Relaxed structures: amorphous Si52N31H17 at 2.499 g/cm³

A learned potential made each cell by melting and quenching, and DFT then relaxed it at 0 K.

A cell of the glass, at a fixed density (H19N35Si59), relaxed in r2SCAN+rVV10:
113
Lattice="11.2912 0 0 0 11.2912 0 0 0 11.2912" pbc="T T T"
Si 10.747 4.413 0.039
N 6.072 11.039 0.243
Si 10.011 2.124 0.399
N 8.283 1.782 0.45
Si 1.656 4.695 0.739
H 9.939 10.83 0.737
Si 4.171 8.212 0.757
H 1.912 1.672 0.948
N 10.014 5.795 0.946
Si 2.025 7.013 0.953
H 4.313 3.644 1.193
H 9.453 9.3 1.542
Si 2.687 9.963 1.67
Si 5.517 0.118 1.848
H 5.112 8.102 1.914
N 10.768 1.792 1.989
N 6.012 1.798 2.068
Si 7.725 1.886 2.067
N 3.808 11.265 2.113
Si 1.173 2.062 2.162
Si 7.424 4.849 2.181
N 1.602 3.78 2.285
Si 5.008 3.19 2.409
N 8.336 3.406 2.596
Si 9.977 6.084 2.639
N 8.389 0.445 2.771
Si 1.171 7.684 2.922
N 5.917 4.572 2.971
N 8.283 6.155 3.002
Si 9.826 9.089 2.95
N 10.73 7.625 3.055
N 1.796 9.34 3.084
Si 10.002 0.832 3.188
N 6.109 10.488 3.18
N 1.635 0.899 3.422
H 3.911 7.199 3.432
Si 3.353 0.936 3.504
N 3.845 2.576 3.501
N 10.648 10.555 3.528
N 10.617 4.744 3.582
Si 1.048 4.645 3.706
N 8.353 8.879 3.84
Si 7.689 10.534 3.821
N 1.61 6.275 3.885
H 4.03 8.993 3.858
Si 9.382 3.56 3.972
Si 1.013 10.627 3.961
Si 4.934 10.009 4.341
Si 7.988 7.217 4.367
N 9.776 1.96 4.512
Si 3.18 6.516 4.535
Si 5.798 5.167 4.591
N 4.063 0.132 4.847
N 4.098 5.069 4.836
Si 3.444 3.495 4.91
N 6.38 6.79 4.887
N 1.726 3.756 5.043
H 8.602 4.146 5.062
N 7.991 11.173 5.413
H 6.52 4.24 5.478
N 5.853 9.373 5.641
N 1.166 10.431 5.635
Si 9.015 1.207 5.892
H 2.1 10.307 6.011
N 4.351 2.656 6.116
Si 5.589 7.723 6.153
Si 4.385 0.947 6.332
H 10.135 9.532 6.325
Si 9.218 6.312 6.477
Si 6.83 10.466 6.499
Si 3.377 7.283 6.638
Si 1.082 3.964 6.673
Si 11.158 10.511 6.759
N 10.4 0.781 6.857
N 8.062 2.269 6.902
N 5.874 0.479 7.051
H 3.273 0.583 7.223
H 5.345 4.922 7.254
Si 0.129 6.021 7.356
Si 4.739 3.6 7.537
Si 11.082 2.212 7.638
Si 8.965 3.645 7.575
H 7.47 9.784 7.61
N 6.299 7.632 7.729
Si 6.88 1.544 7.959
H 0.443 10.142 8.076
H 9.353 10.185 8.095
Si 3.148 8.914 8.244
Si 7.843 7.052 8.28
Si 2.667 3.731 8.388
N 5.811 2.729 8.581
Si 1.781 7.088 8.786
Si 5.233 8.133 9.022
Si 1.737 1.725 9.091
Si 8.009 4.953 9.232
N 7.62 0.591 9.252
Si 10.305 5.417 9.336
Si 8.857 10.603 9.402
Si 2.959 10.927 9.498
Si 2.859 5.289 10.027
Si 8.296 8.408 10.201
Si 5.636 2.853 10.32
H 1.321 2.075 10.478
Si 5.025 10.022 10.517
H 4.186 2.705 10.627
Si 4.897 6.384 10.555
Si 0.783 8.097 10.659
Si 10.573 0.085 10.795
Si 7.008 1.088 10.796
Si 10.062 7.062 10.964
Si 1.339 10.301 11.044
Si 6.668 4.852 11.159
H 7.21 8.306 11.224

A cell of the glass, at a fixed density (H20N36Si60), relaxed in r2SCAN+rVV10:
116
Lattice="11.3656 0 0 0 11.3656 0 0 0 11.3656" pbc="T T T"
H 6.364 10.31 0.015
Si 10.457 0.805 0.222
Si 0.223 8.118 0.336
Si 6.59 4.295 0.493
H 11.179 5.249 0.476
Si 9.261 7.827 0.537
Si 1.166 5.895 0.56
Si 7.688 1.553 0.758
Si 4.844 1.926 0.862
Si 1.815 1.908 0.994
N 7.893 3.242 1.047
Si 6.744 6.524 1.038
H 3.523 7.23 0.978
H 2.955 9.811 0.991
N 0.569 0.58 1.143
H 8.727 9.085 1.133
N 5.148 3.61 1.228
Si 9.483 3.933 1.186
N 9.087 0.737 1.324
N 6.216 0.997 1.469
N 3.383 1.229 1.519
N 0.631 9.059 1.74
Si 9.352 6.132 2.107
H 10.302 3.278 2.249
Si 2.084 4.238 2.182
Si 0.553 10.683 2.328
Si 3.283 6.998 2.45
Si 4.405 4.41 2.627
Si 9.078 0.38 2.985
Si 1.215 7.921 2.999
Si 3.355 0.37 3.057
Si 6.203 0.355 3.077
Si 5.766 6.446 3.145
N 4.798 10.748 3.296
N 1.957 10.813 3.315
H 7.54 4.011 3.376
N 4.588 7.769 3.354
N 7.662 10.819 3.393
N 10.506 10.864 3.396
Si 7.956 7.042 3.775
Si 11.047 6.378 3.851
N 6.13 1.838 4.034
N 8.952 1.841 3.954
N 3.306 1.624 4.221
H 0.188 2.196 4.151
Si 7.55 2.809 4.232
Si 4.805 9.246 4.243
Si 4.631 2.702 4.32
Si 1.438 4.914 4.405
Si 7.798 9.372 4.367
Si 1.957 9.513 4.472
Si 10.326 2.06 4.97
H 2.917 1.349 5.12
Si 10.503 10.477 5.08
N 6.261 9.167 5.175
N 3.455 9.414 5.336
Si 9.415 6.5 5.584
N 9.1 9.578 5.586
N 0.655 9.805 5.557
N 7.544 3.473 5.835
H 7.052 0.615 5.937
N 10.429 0.622 5.899
Si 3.07 5.882 5.945
N 4.688 3.196 5.966
N 10.268 3.385 6.071
Si 0.532 3.973 6.418
Si 8.894 4.382 6.456
H 3.245 0.207 6.722
H 2.08 6.713 6.731
Si 6.14 3.422 6.825
Si 6.44 8.353 6.773
Si 3.34 3.789 6.88
Si 8.829 8.354 6.892
Si 3.58 10.148 6.939
Si 0.777 9.307 7.149
Si 5.007 6.412 7.193
H 1.723 1.086 7.333
Si 6.976 0.587 7.402
H 0.136 8.006 7.408
Si 10.157 0.571 7.549
N 5.928 4.954 7.597
Si 1.739 2.483 7.84
N 2.307 9.399 7.871
N 6.37 2.135 7.99
N 8.567 0.3 8.066
N 8.603 4.685 8.149
Si 0.496 5.622 8.104
Si 5.637 10.102 8.1
N 11.225 10.536 8.107
H 10.81 1.664 8.263
H 0.639 11.074 8.515
N 9.354 8.6 8.619
Si 7.077 5.105 8.875
Si 9.913 5.271 9.182
Si 3.761 6.714 9.283
N 7.126 6.762 9.384
H 9.631 2.72 9.505
Si 2.313 8.661 9.48
Si 10.571 9.566 9.474
Si 6.353 2.342 9.691
Si 8.77 7.301 9.711
H 7.679 10.051 9.82
Si 8.396 11.316 9.753
Si 2.043 5.196 9.852
H 4.485 1.03 10.118
N 6.621 3.999 10.117
N 0.612 8.748 10.079
Si 1.532 2.89 10.179
N 7.579 1.293 10.419
Si 5.489 9.608 10.422
N 9.969 10.905 10.423
H 2.825 0.037 10.476
N 4.88 1.89 10.495
Si 5.754 7.274 10.461
Si 10.573 3.007 10.615
Si 3.324 10.076 10.955

A cell of the glass, at a fixed density (H19N35Si59), relaxed in r2SCAN+rVV10:
113
Lattice="11.2912 0 0 0 11.2912 0 0 0 11.2912" pbc="T T T"
N 11.068 6.774 0.024
N 9.081 4.448 0.099
Si 8.085 0.446 0.243
Si 7.255 4.753 0.245
Si 3.174 7.577 0.237
Si 5.32 8.307 0.182
Si 5.86 0.802 0.388
Si 9.712 2.851 0.549
N 0.108 2.215 0.614
H 11.17 10.52 0.585
Si 7.197 7.102 0.753
Si 3.304 4.13 1.098
Si 5.701 3.021 1.308
Si 2.769 10.964 1.309
Si 5.006 10.222 1.512
Si 11.273 7.275 1.647
H 0.339 8.71 1.584
H 8.975 9.55 1.788
H 1.838 9.896 1.771
Si 1.125 2.278 2.039
N 1.819 3.851 1.994
N 9.139 2.625 2.156
N 2.371 1.087 2.277
Si 8.52 8.248 2.343
Si 2.84 7.102 2.44
Si 8.149 1.214 2.51
N 9.796 7.118 2.467
N 1.207 6.511 2.604
H 5.681 5.616 2.718
Si 4.262 5.244 2.855
Si 1.028 4.918 3.162
N 10.599 4.762 3.359
H 8.813 0.309 3.493
N 0.219 2.334 3.55
Si 6.345 2.551 3.512
Si 10.01 3.176 3.495
H 5.95 7.222 3.725
Si 9.666 6.105 3.845
Si 5.031 9.83 3.819
Si 2.703 0.587 3.93
N 8.183 8.42 4.057
H 1.739 10.772 4.112
N 4.299 0.038 4.304
N 8.013 5.66 4.357
Si 3.54 8.079 4.394
H 10.436 9.67 4.421
H 6.364 9.855 4.446
Si 7.126 7.177 4.604
N 1.683 4.505 4.748
N 9.052 3.124 4.942
Si 7.562 4.053 4.927
N 2.512 1.904 4.989
Si 1.084 2.816 4.981
Si 3.357 4.995 5.019
H 2.422 8.813 5.013
Si 5.352 1.182 5.132
Si 9.605 8.638 5.071
N 10.298 7.053 5.156
N 3.869 6.675 5.435
H 0.712 8.967 5.754
H 2.502 10.712 6.125
N 8.977 0.568 6.161
Si 9.627 2.191 6.246
N 6.608 7.592 6.193
Si 3.562 2.248 6.312
N 0.06 2.283 6.279
N 3.997 3.96 6.27
H 10.564 4.792 6.355
Si 7.225 0.497 6.468
N 6.895 4.028 6.564
Si 10.478 6.232 6.668
Si 5.068 6.854 6.702
N 9.151 9.134 6.691
Si 1.475 9.818 6.69
Si 5.341 4.647 7.184
Si 7.506 8.737 7.204
N 6.755 10.298 7.191
H 4.145 10.539 7.226
Si 9.781 10.7 7.214
N 0.253 10.955 7.242
H 9.217 6.382 7.451
Si 0.763 1.35 7.576
H 6.922 1.468 7.554
N 2.408 1.988 7.66
N 9.108 2.709 7.822
Si 7.769 3.727 8.042
N 4.372 7.728 8.022
Si 2.657 8.226 8.086
Si 5.309 10.505 8.149
Si 0.852 6.754 8.174
H 8.147 5.014 8.66
Si 2.426 3.362 8.786
N 7.222 8.048 8.797
N 9.226 11.218 8.775
H 6.887 3.018 9.011
Si 9.527 1.619 9.095
N 11.266 1.72 9.092
Si 5.525 8.469 9.18
Si 0.947 4.885 9.527
Si 4.69 0.793 9.72
Si 5.368 4.746 9.679
Si 8.421 7.482 9.979
Si 11.28 7.971 10.033
N 9.678 8.703 9.99
Si 2.051 9.078 10.16
Si 4.08 2.941 10.283
Si 9.491 10.37 10.263
Si 2.587 0.043 10.366
Si 3.143 5.507 10.468
Si 10.029 5.597 10.468
Si 0.535 1.095 10.604
N 8.913 1.826 10.697
N 10.955 10.93 10.97

A cell of the glass, at a fixed density (H20N36Si60), relaxed in r2SCAN+rVV10:
116
Lattice="11.3656 0 0 0 11.3656 0 0 0 11.3656" pbc="T T T"
H 0.601 0.195 0.008
N 8.059 1.916 0.113
Si 2.853 7.24 0.413
N 10.218 3.991 0.522
Si 10.392 5.802 0.467
Si 4.606 3.15 0.554
Si 9.119 0.737 0.861
N 1.215 2.418 1.012
Si 4.944 0.323 1.087
N 6.843 6.694 1.1
Si 4.487 8.735 1.105
H 6.795 10.04 1.06
Si 7.871 5.333 1.176
N 3.93 10.334 1.184
N 3.922 1.712 1.266
Si 2.198 10.468 1.296
Si 11.07 2.977 1.629
H 5.279 3.997 1.553
Si 1.015 6.832 1.651
Si 9.545 8.88 1.668
Si 2.285 1.403 1.881
Si 7.892 10.376 1.979
N 10.072 1.631 2.073
H 5.954 0.506 2.155
H 4.952 5.851 2.514
Si 9.639 6.697 2.54
Si 5.942 6.937 2.607
N 5.257 8.478 2.6
Si 1.289 8.989 2.918
N 0.082 3.822 3.086
Si 7.718 4.032 3.105
H 6.532 3.162 3.219
H 8.973 3.295 3.206
Si 0.236 5.543 3.341
Si 10.627 10.016 3.329
N 1.986 1.734 3.538
Si 9.797 0.882 3.619
H 4.391 10.468 3.874
Si 5.476 9.495 4.013
H 4.679 4.156 4.12
N 6.743 6.962 4.128
Si 0.686 2.678 4.212
Si 8.203 6.029 4.202
N 8.186 0.924 4.287
H 4.388 1.284 4.441
H 3.949 6.438 4.353
Si 7.476 10.628 4.509
H 2.688 10.896 4.586
Si 2.967 0.973 4.743
N 10.797 1.651 4.827
Si 9.325 9.301 5.038
Si 4.284 5.2 5.103
Si 1.687 8.628 5.215
Si 0.891 6.457 5.373
H 5.439 2.696 5.518
N 1.373 3.45 5.493
N 5.114 8.581 5.472
Si 7.504 1.6 5.735
N 6.38 2.91 5.83
Si 6.147 7.242 5.764
Si 8.915 7.27 6.023
Si 2.274 4.793 6.082
H 8.005 4.852 6.244
N 5.561 5.637 6.222
N 6.923 0.07 6.254
Si 3.704 9.079 6.329
N 2.61 1.26 6.417
Si 10.263 1.402 6.468
N 8.769 2.257 6.738
Si 6.687 4.393 6.701
H 10.179 4.524 6.69
Si 10.56 5.955 6.815
Si 1.602 2.569 6.932
N 7.412 7.63 6.898
Si 9.904 10.449 6.928
Si 0.751 9.82 7.046
Si 2.699 11.094 7.284
H 3.359 6.242 7.408
N 0.101 2.023 7.568
N 2.273 4.012 7.659
Si 7.217 11.069 7.896
Si 3.382 7.601 8.023
N 8.635 9.986 8.055
Si 8.156 2.607 8.289
Si 7.545 8.622 8.349
N 6.995 3.956 8.363
N 6.263 9.792 8.64
H 3.065 0.109 8.667
Si 1.327 8.332 8.699
N 7.299 1.179 8.845
Si 11.338 6.466 8.869
H 4.434 7.6 9.05
Si 1.633 4.782 9.056
Si 11.047 2.281 9.215
N 9.474 3.011 9.331
N 7.77 7.524 9.744
N 0.886 3.384 9.829
H 3.894 10.068 9.758
Si 6.38 4.344 9.941
Si 5.333 10.003 10.056
N 5.362 5.716 10.222
Si 9.49 7.221 10.166
H 2.618 1.548 10.359
Si 6.694 1.454 10.446
Si 3.555 5.491 10.429
Si 10.71 0.184 10.575
N 5.685 2.87 10.574
Si 6.381 7.135 10.819
N 5.734 0.129 10.914
Si 2.029 2.786 10.924
Si 8.924 3.34 10.935
N 7.798 4.639 10.946
Si 1.487 8.975 10.93
Si 10.535 9.152 10.967
N 5.51 8.59 11.056
N 3.272 3.966 11.235

A cell of the glass, at a fixed density (H19N35Si59), relaxed in r2SCAN+rVV10:
113
Lattice="11.2912 0 0 0 11.2912 0 0 0 11.2912" pbc="T T T"
Si 10.84 0.931 0.268
Si 3.366 1.243 0.359
Si 8.828 10.942 0.43
H 5.187 3.883 0.572
H 4.067 6.832 0.649
Si 0.273 8.27 0.575
H 1.703 8.622 0.81
Si 10.248 5.391 1.208
Si 4.438 8.171 1.195
Si 5.104 2.613 1.351
N 0.017 6.758 1.374
Si 7.953 5.487 1.452
H 5.889 11.086 1.592
N 6.756 2.17 1.737
Si 8.196 3.163 1.797
Si 9.951 9.465 1.757
Si 7.162 0.462 1.88
Si 6.693 8.422 1.859
N 0.266 1.003 1.951
Si 2.503 4.207 2.163
H 5.723 5.477 2.468
H 4.165 10.636 2.493
Si 1.39 2.119 2.73
N 10.826 4.815 2.798
N 3.734 8.144 2.832
N 4.212 3.531 2.89
Si 0.477 6.259 2.935
N 2.136 5.767 3.037
Si 11.145 10.942 2.99
N 9.044 2.62 3.265
N 6.174 9.233 3.441
N 7.697 0.129 3.512
N 2.694 1.234 3.532
Si 7.964 6.508 3.494
Si 4.494 9.578 3.462
Si 9.545 8.114 3.57
Si 5.318 4.781 3.697
N 1.22 10.104 3.712
Si 10.366 3.591 3.859
Si 3.172 6.892 3.858
N 11.178 7.509 4.012
H 6.667 6.943 4.099
Si 3.735 2.401 4.219
N 0.451 2.612 4.214
Si 8.675 1.274 4.282
Si 7.327 9.985 4.421
Si 2.382 11.139 4.482
N 10.273 0.346 4.614
N 4.345 5.861 4.623
N 6.576 4.041 4.679
Si 0.894 8.677 4.727
N 8.882 9.195 4.796
N 5.115 1.687 4.892
N 3.744 10.159 4.925
H 5.08 0.688 5.098
H 3.066 3.305 5.186
Si 8.107 4.952 5.201
N 2.335 7.806 5.183
N 9.686 4.165 5.332
H 1.163 5.209 5.272
Si 0.226 1.433 5.424
Si 6.35 2.602 5.648
Si 9.928 10.16 5.738
N 7.788 1.605 5.779
N 1.565 0.467 5.895
N 6.718 10.258 6.03
Si 3.407 8.889 6.085
N 0.143 9.421 6.134
Si 4.633 6.194 6.307
N 4.813 7.957 6.361
Si 1.045 5.703 6.654
N 10.737 2.003 6.841
H 11.238 6.674 6.836
Si 7.605 0.216 6.872
Si 10.22 3.615 6.857
N 7.794 5.27 6.872
Si 6.076 8.948 7.046
Si 1.207 10.497 7.08
N 9.234 10.94 7.092
N 5.963 3.163 7.236
H 0.322 4.369 7.2
Si 6.186 4.918 7.414
H 7.191 8.069 7.464
N 2.673 9.679 7.456
Si 2.995 5.332 7.793
Si 10.279 0.733 7.979
Si 8.789 4.723 8.207
N 6.903 0.592 8.376
N 5.286 9.683 8.356
N 0.406 11.184 8.411
H 1.271 2.798 8.538
Si 6.12 2.133 8.684
H 0.942 8.053 8.745
Si 3.715 10.336 8.771
Si 2.635 3.238 8.955
H 9.566 1.349 9.106
H 10.115 9.227 9.18
Si 3.993 1.413 9.378
Si 6.23 10.593 9.509
Si 9.762 6.22 9.632
Si 11.021 8.136 9.6
Si 6.048 5.451 9.725
Si 7.575 3.526 9.85
Si 3.629 6.103 9.899
H 3.608 7.598 9.929
Si 1.192 0.085 10.044
Si 11.096 4.503 10.564
H 0.876 10.021 10.662
Si 7.721 6.818 10.769
Si 2.237 4.502 11
Si 7.432 9.237 10.979
Si 4.108 10.294 11.091
Si 9.54 2.852 11.185

A cell of the glass, at a fixed density (H19N35Si59), relaxed in r2SCAN+rVV10:
113
Lattice="11.2912 0 0 0 11.2912 0 0 0 11.2912" pbc="T T T"
N 2.057 1.91 0
N 4.411 3.494 0.003
Si 10.429 8.929 0.018
Si 5.555 7.64 0.083
N 4.486 9.072 0.161
N 4.554 0.637 0.302
N 7.041 4.718 0.308
N 4.644 6.251 0.459
Si 10.302 6.55 0.511
Si 0.745 2.983 0.554
Si 1.146 10.016 0.556
H 6.709 10.549 0.625
Si 3.644 2.063 0.693
N 7.208 1.77 0.845
Si 5.359 4.722 0.78
Si 3.013 6.392 0.95
N 7.048 7.533 1.063
Si 6.076 0.473 1.173
Si 8.926 1.291 1.157
Si 7.975 5.983 1.179
Si 3.044 8.786 1.153
Si 9.289 10.269 1.595
Si 0.889 4.934 1.803
N 2.632 5.158 2.132
Si 7.671 8.688 2.349
Si 10.632 2.46 2.429
N 3.649 2.266 2.453
N 5.281 4.474 2.452
H 3.352 9.306 2.518
Si 0.127 10.398 2.564
N 5.689 0.144 2.839
N 7.973 5.369 2.831
Si 3.708 4.015 2.942
H 3.84 7.15 3.2
H 7.251 2.951 3.41
Si 6.699 4.326 3.393
Si 4.4 1.063 3.545
Si 9.562 7.883 3.736
Si 0.562 8.459 3.735
Si 11.07 4.382 3.813
Si 6.797 10.454 3.905
Si 0.079 0.891 3.955
Si 2.627 7.394 4.027
Si 9.152 5.649 4.125
H 8.084 9.747 4.395
N 3.312 11.262 4.426
N 3.473 4.207 4.612
N 7.632 0.656 4.699
H 6.283 4.722 4.745
N 5.076 1.953 4.881
N 5.71 9.602 5.03
Si 9.35 0.529 5.144
Si 2.27 5.364 5.136
N 0.814 4.359 5.266
N 3.241 8.437 5.324
Si 4.057 9.974 5.322
Si 1.984 0.613 5.419
Si 9.613 9.583 5.419
H 7.301 7.586 5.534
Si 6.621 1.691 5.608
Si 3.937 2.952 5.698
H 7.264 2.986 5.876
Si 0.571 9.346 5.964
N 2.459 2.132 6.128
Si 6.222 8.351 6.173
Si 8.472 5.175 6.377
Si 1.05 3.132 6.535
H 7.004 5.203 6.452
N 1.632 10.638 6.627
N 2.691 5.987 6.694
H 10.618 6.918 6.651
Si 3.422 7.544 6.775
Si 10.466 1.716 6.888
H 4.602 3.524 6.875
H 0.686 8.209 6.879
N 5.126 7.272 7.014
N 4.254 10.433 7.016
N 6.431 1.08 7.266
Si 8.779 9.122 7.448
N 6.922 9.335 7.534
Si 9.458 6.892 7.604
Si 5.762 10.856 7.715
Si 9.188 3.416 7.75
Si 2.79 10.156 7.913
N 1.357 3.996 8.084
N 2.673 8.419 8.097
Si 2.567 5.289 8.273
Si 7.334 2.05 8.44
H 6.717 5.513 8.382
Si 5.476 6.282 8.47
N 4.264 5.02 8.808
H 3.829 2.457 8.938
Si 10.878 0.753 9.029
Si 11.138 4.227 9.027
Si 1.796 7.321 9.184
H 7.95 1.003 9.302
Si 6.561 8.98 9.253
Si 9.722 10.074 9.345
N 5.657 10.447 9.386
N 6.348 2.956 9.537
Si 10.824 6.476 9.476
N 2.918 10.935 9.491
Si 4.697 3.474 9.56
N 5.81 7.516 9.65
H 8.528 10.763 9.911
H 7.755 8.943 10.098
Si 1.588 0.468 10.352
Si 9.629 2.252 10.429
N 11.004 3.335 10.507
H 2.189 7.889 10.489
Si 4.356 10.576 10.505
Si 7.39 3.103 10.959
H 2.047 5.906 11.188
